Relaxed point defects in MgZnTe2 (R3m)

Each is one defect in a periodic cell, named by the atoms that it adds and removes. Nearby atoms may have rearranged, and its site needn't be the most stable one. Unless it was free, the lattice is the bulk crystal's, which may come from another functional.

One Te vacancy (Mg12Te23Zn12, charge +2), relaxed in r2SCAN+rVV10:
47
Lattice="-8.8269 2.5481 -7.2809 -2.2067 -8.9183 -7.2809 -11.0336 1.274 7.2809" pbc="T T T"
Zn -11.023 -3.148 -10.756
Te -4.505 -7.588 -8.312
Te -11.034 -3.857 -8.3
Te -15.465 -3.804 -8.298
Te -6.586 -3.802 -8.294
Te -8.823 -0.106 -8.309
Mg -17.641 -5.137 -7.323
Mg -13.289 -5.077 -7.307
Mg -8.771 -5.061 -7.313
Mg -11.082 -1.287 -7.288
Te -17.595 -5.052 -4.538
Te -13.215 -5.125 -4.521
Te -8.806 -5.084 -4.537
Te -4.462 -5.08 -4.53
Te -11.052 -1.365 -4.518
Te -15.458 -1.278 -4.516
Te -6.632 -1.319 -4.529
Te -19.796 -1.246 -4.538
Te -13.327 2.578 -4.516
Zn -15.415 -6.355 -3.69
Zn -10.99 -6.343 -3.688
Zn -13.299 -2.608 -3.691
Zn -4.408 -2.543 -3.687
Zn -15.528 1.256 -3.685
Zn -6.654 -6.356 -3.618
Zn -8.83 -2.583 -3.62
Zn -17.624 -2.529 -3.616
Zn -11.648 0.917 -3.479
Zn -6.027 0.949 -3.472
Te -13.227 -2.502 -1.059
Te -4.416 -2.55 -1.053
Te -15.402 1.267 -1.056
Te -10.979 -6.34 -1.036
Te -8.824 -2.575 -1.018
Te -11 1.292 -1.031
Te -6.65 1.294 -1.017
Mg -15.392 -3.767 -0.031
Mg -11.067 -3.791 -0.043
Mg -6.61 -3.814 -0.01
Mg -8.833 -0.054 -0.025
Mg -17.578 0.021 -0.03
Mg -13.211 0.018 0.021
Mg -4.449 -0.034 -0.006
Te -13.231 0.004 2.802
Te -8.839 0.038 2.764
Zn -11.003 -1.254 3.595
Mg -11.057 1.261 6.597

One Te vacancy (Mg12Te23Zn12, charge -2), relaxed in r2SCAN+rVV10:
47
Lattice="-8.8269 2.5481 -7.2809 -2.2067 -8.9183 -7.2809 -11.0336 1.274 7.2809" pbc="T T T"
Zn -11.403 -6.426 -11.079
Zn -11.374 -4.014 -11.056
Te -6.659 -3.913 -8.341
Te -15.442 -3.837 -8.323
Te -11.066 -3.741 -8.307
Te -8.811 0.05 -8.213
Te -4.267 -7.762 -8.114
Mg -8.929 -5.16 -7.32
Mg -17.621 -5.119 -7.252
Mg -13.203 -5.123 -7.28
Mg -11.038 -1.252 -7.192
Mg -8.688 2.408 -6.654
Te -6.674 -1.445 -4.563
Te -13.217 2.497 -4.554
Te -17.751 -5.217 -4.466
Te -8.965 -5.185 -4.484
Te -13.313 -5.121 -4.456
Te -4.576 -5.042 -4.522
Te -20.012 -1.34 -4.45
Te -15.508 -1.317 -4.514
Te -11.072 -1.171 -4.457
Zn -7.101 1.16 -4.139
Zn -6.74 -6.48 -3.729
Zn -17.763 -2.635 -3.723
Zn -8.989 -2.605 -3.734
Zn -13.203 -2.528 -3.714
Zn -4.439 -2.544 -3.685
Zn -15.412 1.293 -3.744
Zn -11.156 -6.454 -3.568
Zn -15.494 -6.417 -3.536
Te -6.678 1.283 -1.256
Te -10.844 1.413 -1.345
Te -15.414 1.25 -1.052
Te -13.24 -2.514 -1.024
Te -8.849 -2.55 -1.034
Te -4.403 -2.504 -1.036
Te -11.107 -6.434 -0.86
Mg -13.037 0.121 -0.18
Mg -17.636 -0.079 -0.057
Mg -8.837 0.061 -0.054
Mg -15.446 -3.854 -0.022
Mg -11.045 -3.817 0.039
Mg -6.617 -3.82 -0.042
Mg -4.501 0.088 -0.024
Te -13.242 0.005 2.713
Te -8.882 -0.053 2.779
Zn -11.095 -1.318 3.659

One Te vacancy (Mg12Te23Zn12, charge +1, atomic moments summing to 0.3 μB), relaxed in r2SCAN+rVV10:
47
Lattice="-8.8269 2.5481 -7.2809 -2.2067 -8.9183 -7.2809 -11.0336 1.274 7.2809" pbc="T T T"
Zn -11.03 -2.907 -10.672
Te -4.525 -7.593 -8.327
Te -11.039 -3.884 -8.295
Te -15.465 -3.81 -8.303
Te -6.583 -3.799 -8.33
Te -8.839 -0.126 -8.331
Mg -17.646 -5.128 -7.319
Mg -13.284 -5.084 -7.293
Mg -8.766 -5.059 -7.314
Mg -11.094 -1.315 -7.307
Te -19.782 -1.278 -4.551
Te -13.223 -5.111 -4.507
Te -8.843 -5.108 -4.538
Te -4.49 -5.081 -4.534
Te -17.618 -5.023 -4.549
Te -11.017 -1.349 -4.529
Te -6.646 -1.341 -4.532
Te -15.385 -1.236 -4.505
Te -13.294 2.602 -4.528
Zn -11.012 -6.355 -3.698
Zn -15.45 -6.338 -3.716
Zn -13.238 -2.58 -3.682
Zn -17.568 -2.495 -3.678
Zn -4.411 -2.544 -3.694
Zn -15.472 1.294 -3.679
Zn -6.666 -6.341 -3.639
Zn -8.824 -2.602 -3.646
Zn -5.818 0.82 -3.387
Zn -11.735 0.87 -3.438
Te -10.995 -6.348 -1.043
Te -8.827 -2.572 -1.028
Te -4.432 -2.558 -1.049
Te -13.235 -2.516 -1.043
Te -15.416 1.268 -1.042
Te -11.024 1.279 -1.011
Te -6.677 1.302 -1.015
Mg -15.415 -3.778 -0.024
Mg -11.059 -3.798 -0.04
Mg -6.624 -3.823 0
Mg -17.6 0.009 -0.023
Mg -13.228 0.009 0.036
Mg -8.838 -0.048 -0.012
Mg -4.48 -0.029 -0.025
Te -13.232 0.006 2.814
Te -8.829 0.025 2.775
Zn -11.006 -1.291 3.562
Mg -11.077 1.246 6.562

One Te vacancy (Mg12Te23Zn12, charge -1, atomic moments summing to 0.5 μB), relaxed in r2SCAN+rVV10:
47
Lattice="-8.8269 2.5481 -7.2809 -2.2067 -8.9183 -7.2809 -11.0336 1.274 7.2809" pbc="T T T"
Zn -11.333 -6.498 -10.998
Zn -11.212 -3.893 -10.982
Te -6.652 -3.886 -8.313
Te -15.459 -3.845 -8.321
Te -11.067 -3.82 -8.307
Te -4.359 -7.724 -8.174
Te -8.845 0.023 -8.225
Mg -13.254 -5.166 -7.282
Mg -17.646 -5.122 -7.274
Mg -8.885 -5.136 -7.269
Mg -11.082 -1.281 -7.235
Mg -8.817 2.473 -6.9
Te -17.728 -5.176 -4.467
Te -8.945 -5.166 -4.467
Te -13.319 -5.126 -4.468
Te -4.531 -5.109 -4.518
Te -6.707 -1.377 -4.542
Te -19.963 -1.331 -4.456
Te -15.504 -1.305 -4.521
Te -11.093 -1.177 -4.502
Te -13.21 2.478 -4.541
Zn -6.812 1.185 -3.831
Zn -6.742 -6.504 -3.722
Zn -17.713 -2.599 -3.685
Zn -9.023 -2.585 -3.731
Zn -4.465 -2.564 -3.723
Zn -13.212 -2.529 -3.725
Zn -15.42 1.299 -3.744
Zn -15.48 -6.453 -3.579
Zn -11.15 -6.442 -3.605
Te -10.861 1.399 -1.382
Te -4.429 -2.533 -1.076
Te -15.429 1.254 -1.061
Te -6.679 1.274 -1.126
Te -13.24 -2.517 -1.041
Te -8.864 -2.547 -1.043
Te -11.118 -6.43 -0.894
Mg -13.058 0.115 -0.209
Mg -15.435 -3.833 -0.02
Mg -11.054 -3.822 0.014
Mg -6.641 -3.827 -0.049
Mg -17.64 -0.046 -0.045
Mg -8.904 0.037 -0.039
Mg -4.495 0.015 0.004
Te -13.267 -0.011 2.677
Te -8.895 -0.049 2.782
Zn -11.117 -1.283 3.647

One Te vacancy (Mg12Te23Zn12, charge -3, atomic moments summing to 0.4 μB), loosely relaxed in r2SCAN+rVV10:
47
Lattice="-8.8269 2.5481 -7.2809 -2.2067 -8.9183 -7.2809 -11.0336 1.274 7.2809" pbc="T T T"
Zn -10.985 -6.282 -11.702
Zn -11.321 -4.083 -11.005
Te -4.462 -7.673 -8.298
Te -6.672 -3.868 -8.342
Te -15.465 -3.836 -8.295
Te -11.087 -3.793 -8.279
Te -8.863 -0.017 -8.298
Mg -13.237 -5.168 -7.268
Mg -8.919 -5.181 -7.332
Mg -17.679 -5.117 -7.276
Mg -4.445 -5.107 -7.272
Mg -6.646 -1.315 -7.288
Mg -11.038 -1.307 -7.144
Mg -8.931 2.49 -7.102
Te -17.749 -5.163 -4.506
Te -13.288 -5.09 -4.459
Te -8.911 -5.149 -4.502
Te -4.531 -5.064 -4.483
Te -6.666 -1.41 -4.503
Te -19.97 -1.344 -4.494
Te -15.459 -1.291 -4.484
Te -11.045 -1.12 -4.401
Te -13.122 2.469 -4.422
Zn -7.027 1.169 -3.913
Zn -6.72 -6.472 -3.714
Zn -15.529 -6.365 -3.67
Zn -17.726 -2.599 -3.747
Zn -8.974 -2.588 -3.716
Zn -13.154 -2.518 -3.699
Zn -15.384 1.317 -3.725
Zn -11.115 -6.423 -3.623
Zn -4.462 -2.569 -3.646
Te -6.64 1.213 -1.106
Te -10.994 1.3 -1.124
Te -11.126 -6.432 -0.967
Te -8.849 -2.552 -1.016
Te -13.266 -2.532 -1.004
Te -4.394 -2.528 -0.974
Te -15.455 1.236 -1.017
Mg -11.055 -3.846 0.01
Mg -6.623 -3.821 -0.005
Mg -13.131 0.067 -0.029
Mg -8.87 0.057 -0.007
Mg -4.49 0.036 0.113
Te -8.855 -0.052 2.81
Te -13.277 -0.023 2.784
Zn -11.078 -1.366 3.608

One Mg vacancy (Mg11Te24Zn12, charge -2), loosely relaxed in r2SCAN+rVV10:
47
Lattice="-8.8269 2.5481 -7.2809 -2.2067 -8.9183 -7.2809 -11.0336 1.274 7.2809" pbc="T T T"
Te -11.038 -6.374 -11.972
Zn -11.027 -3.945 -10.989
Te -15.455 -3.833 -8.317
Te -11.028 -3.799 -8.32
Te -6.6 -3.813 -8.304
Te -4.202 -7.771 -8.232
Te -8.829 0.243 -8.232
Mg -10.929 -1.207 -7.362
Mg -13.228 -5.084 -7.273
Mg -8.822 -5.092 -7.309
Mg -17.745 -5.038 -7.333
Te -17.656 -5.108 -4.51
Te -13.244 -5.112 -4.493
Te -8.827 -5.097 -4.505
Te -4.391 -5.105 -4.539
Te -19.871 -1.275 -4.512
Te -15.447 -1.277 -4.509
Te -11.03 -1.259 -4.531
Te -6.616 -1.254 -4.538
Te -13.223 2.542 -4.53
Zn -6.596 -6.368 -3.7
Zn -17.685 -2.568 -3.681
Zn -13.225 -2.565 -3.672
Zn -4.416 -2.552 -3.697
Zn -8.813 -2.53 -3.699
Zn -15.446 1.292 -3.669
Zn -10.931 1.331 -3.693
Zn -6.721 1.34 -3.709
Zn -15.486 -6.369 -3.522
Zn -11.019 -6.364 -3.529
Te -11.204 -6.474 -0.953
Te -13.234 -2.556 -1.021
Te -8.843 -2.548 -1.034
Te -4.413 -2.545 -1.037
Te -15.448 1.281 -1.019
Te -11.026 1.279 -1.024
Te -6.597 1.269 -1.039
Mg -15.445 -3.949 -0.085
Mg -11.03 -3.937 -0.054
Mg -17.761 0.063 -0.084
Mg -4.303 0.06 -0.08
Mg -6.618 -3.819 -0.027
Mg -13.247 -0.006 -0.004
Mg -8.81 0.005 0.007
Te -13.234 -0.001 2.779
Te -8.837 -0.001 2.79
Zn -11.045 -1.319 3.76

One Mg vacancy (Mg11Te24Zn12, charge -1, atomic moments summing to 0.6 μB), relaxed in r2SCAN+rVV10:
47
Lattice="-8.8269 2.5481 -7.2809 -2.2067 -8.9183 -7.2809 -11.0336 1.274 7.2809" pbc="T T T"
Te -11.001 -6.353 -11.947
Zn -11.041 -3.927 -10.955
Te -15.505 -3.825 -8.308
Te -11.036 -3.753 -8.296
Te -6.633 -3.829 -8.288
Te -8.752 0.303 -8.25
Te -4.117 -7.737 -8.244
Mg -10.899 -1.155 -7.356
Mg -17.743 -5.122 -7.279
Mg -13.249 -5.072 -7.3
Mg -8.864 -5.115 -7.298
Te -17.657 -5.115 -4.48
Te -13.263 -5.097 -4.515
Te -8.859 -5.119 -4.479
Te -4.41 -5.109 -4.527
Te -19.88 -1.275 -4.48
Te -15.453 -1.279 -4.504
Te -6.628 -1.268 -4.525
Te -11.018 -1.248 -4.537
Te -13.208 2.544 -4.538
Zn -6.613 -6.382 -3.691
Zn -17.687 -2.57 -3.664
Zn -4.423 -2.559 -3.704
Zn -13.221 -2.547 -3.691
Zn -8.829 -2.543 -3.69
Zn -15.431 1.288 -3.691
Zn -10.93 1.331 -3.719
Zn -6.71 1.318 -3.678
Zn -11.086 -6.404 -3.63
Zn -15.482 -6.377 -3.535
Te -11.205 -6.479 -0.994
Te -8.864 -2.604 -1.028
Te -13.251 -2.534 -1.039
Te -4.385 -2.527 -1.046
Te -6.57 1.242 -1.019
Te -15.439 1.254 -1.04
Te -11 1.294 -1.049
Mg -15.457 -3.918 -0.071
Mg -17.738 0.039 -0.07
Mg -4.252 0.067 -0.077
Mg -11.103 -3.899 0.002
Mg -6.599 -3.809 -0.019
Mg -13.216 0.012 -0.012
Mg -8.812 -0.024 -0.022
Te -13.238 -0.001 2.774
Te -8.836 -0.024 2.764
Zn -11.054 -1.305 3.739

One interstitial Te atom (Mg12Te25Zn12, charge -2), loosely relaxed in r2SCAN+rVV10:
49
Lattice="-8.8269 2.5481 -7.2809 -2.2067 -8.9183 -7.2809 -11.0336 1.274 7.2809" pbc="T T T"
Te -9.934 -5.728 -11.864
Zn -10.955 -3.594 -10.863
Te -4.285 -7.646 -8.572
Te -8.768 0.116 -8.574
Te -6.662 -3.848 -8.409
Te -15.478 -3.819 -8.32
Te -10.997 -3.538 -8.239
Mg -8.891 -5.133 -7.481
Mg -13.169 -4.997 -7.465
Mg -4.533 -5.234 -7.357
Mg -6.801 -1.308 -7.359
Mg -17.691 -5.124 -7.337
Mg -21.886 -4.99 -7.27
Mg -10.996 -0.851 -7.11
Te -10.551 1.543 -5.724
Te -13.195 -5.227 -4.695
Te -8.766 -5.055 -4.667
Te -17.436 -5.158 -4.591
Te -4.481 -5.237 -4.561
Te -6.774 -1.252 -4.564
Te -19.801 -1.053 -4.59
Te -15.524 -1.32 -4.503
Te -11.321 -1.651 -4.341
Te -13.703 2.487 -4.342
Zn -15.334 -6.478 -3.868
Zn -10.927 -6.311 -3.853
Zn -4.607 -2.657 -3.801
Zn -17.755 -2.608 -3.792
Zn -6.715 -6.447 -3.672
Zn -8.938 -2.582 -3.669
Zn -13.485 -2.847 -3.599
Zn -15.821 1.206 -3.599
Zn -6.392 1.236 -3.58
Zn -11.642 0.92 -3.543
Te -10.927 -6.308 -1.238
Te -4.487 -2.59 -1.174
Te -10.997 1.298 -1.056
Te -13.355 -2.616 -0.98
Te -8.844 -2.569 -1.037
Te -15.562 1.209 -0.98
Te -6.353 1.163 -0.958
Mg -8.708 0.019 -0.183
Mg -11.077 -3.84 -0.055
Mg -13.254 -0.008 -0.113
Mg -6.618 -3.816 -0.005
Mg -4.024 -0.181 0.173
Te -13.407 -0.093 2.644
Te -8.914 0.099 2.587
Zn -11.073 -1.118 3.411

One interstitial Te atom (Mg12Te25Zn12, charge -1, atomic moments summing to 0.6 μB), relaxed in r2SCAN+rVV10:
49
Lattice="-8.8269 2.5481 -7.2809 -2.2067 -8.9183 -7.2809 -11.0336 1.274 7.2809" pbc="T T T"
Te -10.136 -5.846 -11.929
Zn -10.967 -3.588 -10.868
Te -4.327 -7.6 -8.562
Te -8.753 0.056 -8.563
Te -6.65 -3.835 -8.387
Te -15.467 -3.806 -8.332
Te -10.992 -3.562 -8.249
Mg -8.878 -5.124 -7.459
Mg -13.176 -4.998 -7.459
Mg -17.675 -5.115 -7.366
Mg -4.502 -5.177 -7.328
Mg -6.738 -1.302 -7.333
Mg -10.939 -0.892 -7.1
Te -10.437 1.601 -5.591
Te -13.242 -5.233 -4.687
Te -8.784 -5.065 -4.656
Te -17.507 -5.113 -4.603
Te -19.804 -1.137 -4.602
Te -4.474 -5.209 -4.534
Te -15.51 -1.317 -4.522
Te -6.751 -1.259 -4.541
Te -11.322 -1.635 -4.368
Te -13.692 2.482 -4.374
Zn -15.401 -6.472 -3.867
Zn -10.962 -6.338 -3.867
Zn -17.696 -2.57 -3.753
Zn -6.714 -6.441 -3.678
Zn -8.932 -2.584 -3.677
Zn -4.575 -2.633 -3.739
Zn -13.489 -2.848 -3.613
Zn -15.817 1.197 -3.619
Zn -6.387 1.224 -3.587
Zn -11.703 0.888 -3.498
Te -10.918 -6.305 -1.255
Te -4.425 -2.551 -1.101
Te -13.332 -2.597 -0.998
Te -8.829 -2.567 -1.05
Te -15.535 1.223 -1.002
Te -6.372 1.183 -0.969
Te -11 1.294 -1.044
Mg -13.099 -7.561 -0.206
Mg -8.71 0.012 -0.176
Mg -11.065 -3.832 -0.085
Mg -13.252 -0.004 -0.097
Mg -6.598 -3.804 -0.023
Mg -4.026 -0.108 0.18
Te -8.935 0.057 2.597
Te -13.398 -0.091 2.663
Zn -11.095 -1.182 3.415

Te in place of one Mg atom (Mg11Te25Zn12, charge +2), loosely relaxed in r2SCAN+rVV10:
48
Lattice="-8.8269 2.5481 -7.2809 -2.2067 -8.9183 -7.2809 -11.0336 1.274 7.2809" pbc="T T T"
Te -11.047 -6.378 -11.517
Zn -11.055 -3.737 -10.913
Te -4.538 -7.587 -8.418
Te -8.846 -0.143 -8.416
Te -15.459 -3.809 -8.31
Te -11.006 -3.784 -8.293
Te -6.625 -3.821 -8.314
Mg -13.237 -5.064 -7.326
Mg -8.823 -5.091 -7.286
Mg -17.574 -5.153 -7.246
Mg -11.131 -1.277 -7.217
Te -17.66 -5.088 -4.479
Te -13.246 -5.071 -4.536
Te -8.821 -5.096 -4.511
Te -4.439 -5.109 -4.483
Te -19.856 -1.289 -4.484
Te -15.444 -1.274 -4.512
Te -11.042 -1.277 -4.467
Te -6.647 -1.29 -4.484
Te -13.251 2.547 -4.467
Zn -15.424 -6.394 -3.85
Zn -11.046 -6.375 -3.862
Zn -6.644 -6.38 -3.657
Zn -8.852 -2.566 -3.66
Zn -4.446 -2.565 -3.679
Zn -17.622 -2.53 -3.672
Zn -13.261 -2.537 -3.672
Zn -15.447 1.249 -3.673
Zn -11.129 1.222 -3.591
Zn -6.557 1.213 -3.63
Te -10.871 -6.285 -1.162
Te -13.243 -2.559 -1.038
Te -8.826 -2.569 -1.032
Te -4.421 -2.545 -1.047
Te -15.453 1.273 -1.038
Te -11.02 1.284 -0.98
Te -6.579 1.282 -1.01
Te -13.22 -7.637 -0.034
Mg -6.618 -3.819 -0.009
Mg -15.436 -3.738 0.042
Mg -11.043 -3.739 0.031
Mg -17.577 -0.029 0.042
Mg -13.241 -0.005 -0.042
Mg -8.802 -0.017 -0.045
Mg -4.464 -0.069 0.064
Te -13.277 -0.026 2.746
Te -8.807 -0.015 2.746
Zn -11.038 -1.249 3.43

Mg in place of one Te atom (Mg13Te23Zn12, charge +2), relaxed in r2SCAN+rVV10:
48
Lattice="-8.8269 2.5481 -7.2809 -2.2067 -8.9183 -7.2809 -11.0336 1.274 7.2809" pbc="T T T"
Te -10.968 -6.335 -11.882
Zn -11.108 -3.883 -10.881
Te -15.684 -3.844 -8.32
Te -4.163 -7.688 -8.233
Te -6.738 -3.882 -8.206
Te -11.162 -3.75 -8.249
Te -8.744 0.229 -8.25
Mg -9.003 -5.2 -7.416
Mg -13.35 -5.117 -7.318
Mg -4.492 -5.138 -7.28
Mg -6.698 -1.311 -7.272
Mg -10.962 -1.144 -7.321
Mg -15.449 -1.271 -7.234
Mg -17.673 -5.33 -7.015
Te -13.351 -5.061 -4.514
Te -8.895 -5.135 -4.509
Te -4.454 -5.116 -4.482
Te -15.506 -1.297 -4.458
Te -11.07 -1.255 -4.529
Te -6.666 -1.296 -4.474
Te -13.228 2.502 -4.528
Zn -11.202 -6.464 -4.26
Te -17.69 -5.125 -4.312
Te -19.916 -1.291 -4.345
Zn -6.6 -6.456 -3.744
Zn -4.467 -2.573 -3.651
Zn -13.254 -2.499 -3.654
Zn -8.895 -2.494 -3.72
Zn -15.413 1.258 -3.664
Zn -10.965 1.301 -3.746
Zn -15.474 -6.447 -3.556
Zn -17.696 -2.553 -3.556
Zn -6.71 1.244 -3.585
Mg -9.663 -5.613 -1.711
Te -11.034 1.271 -1.082
Te -8.976 -2.759 -1.029
Te -13.314 -2.566 -1.016
Te -4.442 -2.564 -1.017
Te -6.624 1.12 -0.955
Te -15.498 1.215 -1.022
Mg -12.631 -7.307 -0.171
Mg -8.904 -0.105 -0.037
Mg -13.24 -0.003 -0.013
Mg -4.259 -0.004 -0.039
Mg -11.264 -3.826 0.221
Te -8.862 -0.11 2.768
Te -13.291 -0.02 2.782
Zn -11.128 -1.268 3.706

Mg in place of one Te atom (Mg13Te23Zn12, charge +4), relaxed in r2SCAN+rVV10:
48
Lattice="-8.8269 2.5481 -7.2809 -2.2067 -8.9183 -7.2809 -11.0336 1.274 7.2809" pbc="T T T"
Zn -10.999 -3.007 -10.858
Mg -11.048 -6.375 -9.278
Te -4.536 -7.569 -8.339
Te -15.492 -3.793 -8.332
Te -11.042 -3.839 -8.345
Te -6.551 -3.782 -8.308
Te -8.82 -0.137 -8.332
Mg -17.667 -5.114 -7.346
Mg -8.678 -5.009 -7.252
Mg -15.464 -1.284 -7.278
Mg -11.1 -1.135 -7.271
Mg -13.397 -5.036 -7.222
Te -4.465 -5.07 -4.566
Te -17.56 -5.022 -4.568
Te -6.621 -1.338 -4.571
Te -19.746 -1.229 -4.563
Te -13.203 -5.134 -4.493
Te -8.805 -5.082 -4.524
Te -11.046 -1.423 -4.544
Te -15.456 -1.278 -4.522
Te -13.375 2.608 -4.545
Zn -15.417 -6.354 -3.704
Zn -10.972 -6.336 -3.664
Zn -13.325 -2.614 -3.703
Zn -4.39 -2.536 -3.741
Zn -15.547 1.233 -3.702
Zn -6.638 -6.329 -3.638
Zn -8.796 -2.584 -3.635
Zn -17.605 -2.524 -3.613
Zn -11.781 0.84 -3.614
Zn -5.898 0.89 -3.585
Te -4.469 -2.58 -1.108
Te -13.189 -2.502 -1.088
Te -15.386 1.302 -1.087
Te -11.037 1.274 -1.1
Te -6.639 1.278 -1.071
Te -11.013 -6.352 -1.036
Te -8.825 -2.598 -1.048
Mg -15.357 -3.759 -0.063
Mg -11.059 -3.815 -0.061
Mg -17.553 0.048 -0.066
Mg -4.331 -0.125 0.008
Mg -8.852 -0.16 0.058
Mg -13.357 -0.063 0.064
Te -13.217 0.011 2.8
Te -8.842 0.049 2.789
Zn -11.002 -1.258 3.583
Mg -11.096 1.243 6.507

Mg in place of one Te atom (Mg13Te23Zn12, charge -2), relaxed in r2SCAN+rVV10:
48
Lattice="-8.8269 2.5481 -7.2809 -2.2067 -8.9183 -7.2809 -11.0336 1.274 7.2809" pbc="T T T"
Mg -11.027 -6.367 -13.383
Zn -10.95 -4.057 -11.787
Mg -11.031 -6.37 -10.441
Te -11.061 -3.954 -8.515
Te -6.673 -3.852 -8.299
Te -15.413 -3.833 -8.315
Te -4.275 -7.753 -8.073
Te -8.854 0.178 -8.078
Mg -11.006 -1.394 -7.396
Mg -13.213 -5.153 -7.252
Mg -8.905 -5.138 -7.259
Mg -4.457 -5.129 -7.285
Mg -6.673 -1.293 -7.287
Mg -17.635 -5.057 -7.236
Te -11.088 -1.394 -4.592
Te -13.373 2.559 -4.594
Te -4.425 -5.058 -4.516
Te -15.42 -1.258 -4.48
Te -6.591 -1.298 -4.518
Zn -6.775 1.469 -4.517
Te -13.207 -5.152 -4.431
Te -17.468 -5.097 -4.447
Te -8.851 -5.108 -4.441
Te -19.773 -1.117 -4.45
Zn -10.852 1.379 -4.375
Zn -6.593 -6.388 -3.717
Zn -4.458 -2.573 -3.671
Zn -17.647 -2.543 -3.681
Zn -8.823 -2.514 -3.716
Zn -13.235 -2.59 -3.636
Zn -15.483 1.3 -3.637
Zn -15.358 -6.418 -3.46
Zn -11.02 -6.363 -3.448
Te -11.022 1.281 -1.181
Te -6.752 1.32 -1.238
Te -13.241 -2.552 -0.975
Te -8.821 -2.517 -1.034
Te -4.406 -2.54 -1.011
Te -15.453 1.277 -0.976
Te -11.158 -6.445 -0.782
Mg -4.508 0.089 -0.116
Mg -10.992 -3.829 0.043
Mg -6.62 -3.822 -0.009
Mg -13.189 0.032 0.005
Mg -8.865 0.051 0.026
Te -13.238 0.004 2.827
Te -8.861 0.058 2.847
Zn -11.035 -1.175 3.814

Mg in place of one Te atom (Mg13Te23Zn12, charge -4), loosely relaxed in r2SCAN+rVV10:
48
Lattice="-8.8269 2.5481 -7.2809 -2.2067 -8.9183 -7.2809 -11.0336 1.274 7.2809" pbc="T T T"
Zn -11.084 -4.939 -12.024
Mg -11.064 -6.371 -9.719
Te -8.86 -0.007 -8.356
Te -4.439 -7.674 -8.349
Te -15.413 -3.819 -8.27
Te -6.585 -3.809 -8.284
Te -11.014 -3.844 -8.207
Mg -15.417 -1.255 -7.252
Mg -4.422 -5.166 -7.206
Mg -8.79 -5.076 -7.17
Mg -17.665 -5.047 -7.227
Mg -11.029 -1.263 -7.178
Mg -6.684 -1.256 -7.212
Mg -13.216 -5.062 -7.128
Mg -8.882 2.512 -7.065
Zn -10.191 1.761 -4.729
Zn -7.613 1.785 -4.726
Te -4.251 -5.246 -4.452
Te -17.7 -5.081 -4.482
Te -19.863 -1.315 -4.479
Te -15.396 -1.242 -4.454
Te -6.667 -1.062 -4.459
Te -13.244 -5.119 -4.385
Te -8.72 -5.034 -4.408
Te -11.06 -1.217 -4.406
Te -13.204 2.497 -4.407
Zn -4.644 -2.684 -3.788
Zn -15.554 -6.366 -3.699
Zn -6.505 -6.417 -3.71
Zn -10.947 -6.315 -3.651
Zn -17.639 -2.542 -3.722
Zn -8.81 -2.425 -3.709
Zn -13.171 -2.556 -3.625
Zn -15.418 1.341 -3.625
Te -11.063 -6.392 -1.042
Te -8.813 -2.523 -0.988
Te -4.403 -2.536 -1.019
Te -13.235 -2.556 -0.948
Te -15.454 1.282 -0.949
Te -10.985 1.307 -0.879
Te -6.634 1.304 -0.937
Mg -10.998 -3.863 0.057
Mg -13.22 0.014 0.052
Mg -8.788 0.007 0.145
Mg -4.412 0.006 0.104
Te -13.316 -0.042 2.811
Te -8.842 0.018 2.891
Zn -11.075 -1.354 3.571

Mg in place of one Te atom (Mg13Te23Zn12, charge +3, atomic moments summing to 0.3 μB), relaxed in r2SCAN+rVV10:
48
Lattice="-8.8269 2.5481 -7.2809 -2.2067 -8.9183 -7.2809 -11.0336 1.274 7.2809" pbc="T T T"
Zn -11.022 -3.188 -10.857
Mg -11.084 -6.394 -9.845
Te -4.519 -7.585 -8.324
Te -11.049 -3.895 -8.333
Te -15.477 -3.806 -8.319
Te -6.578 -3.797 -8.301
Te -8.832 -0.119 -8.325
Mg -17.664 -5.115 -7.334
Mg -8.727 -5.033 -7.254
Mg -11.092 -1.227 -7.295
Mg -13.353 -5.059 -7.229
Te -13.216 -5.105 -4.484
Te -8.82 -5.092 -4.511
Te -4.468 -5.068 -4.548
Te -17.595 -5.043 -4.546
Te -11.026 -1.363 -4.537
Te -19.779 -1.253 -4.544
Te -15.448 -1.276 -4.516
Te -6.622 -1.34 -4.549
Te -13.309 2.597 -4.535
Zn -15.423 -6.357 -3.694
Zn -11.004 -6.351 -3.672
Zn -13.284 -2.573 -3.687
Zn -4.387 -2.535 -3.704
Zn -15.49 1.247 -3.69
Zn -6.641 -6.343 -3.641
Zn -8.814 -2.58 -3.641
Zn -17.61 -2.529 -3.619
Zn -11.495 1.003 -3.625
Zn -6.064 0.959 -3.575
Te -4.451 -2.565 -1.075
Te -13.205 -2.506 -1.065
Te -15.398 1.289 -1.067
Te -6.693 1.306 -1.053
Te -11.023 -6.36 -1.029
Te -8.829 -2.581 -1.038
Te -11.011 1.289 -1.042
Mg -11.057 -3.816 -0.05
Mg -15.381 -3.766 -0.046
Mg -6.635 -3.83 -0.004
Mg -4.404 -0.067 -0.014
Mg -17.576 0.032 -0.048
Mg -13.292 -0.024 0.031
Mg -8.851 -0.114 0.051
Te -13.219 0.012 2.792
Te -8.823 0.027 2.798
Zn -11.01 -1.262 3.587
Mg -11.094 1.241 6.711
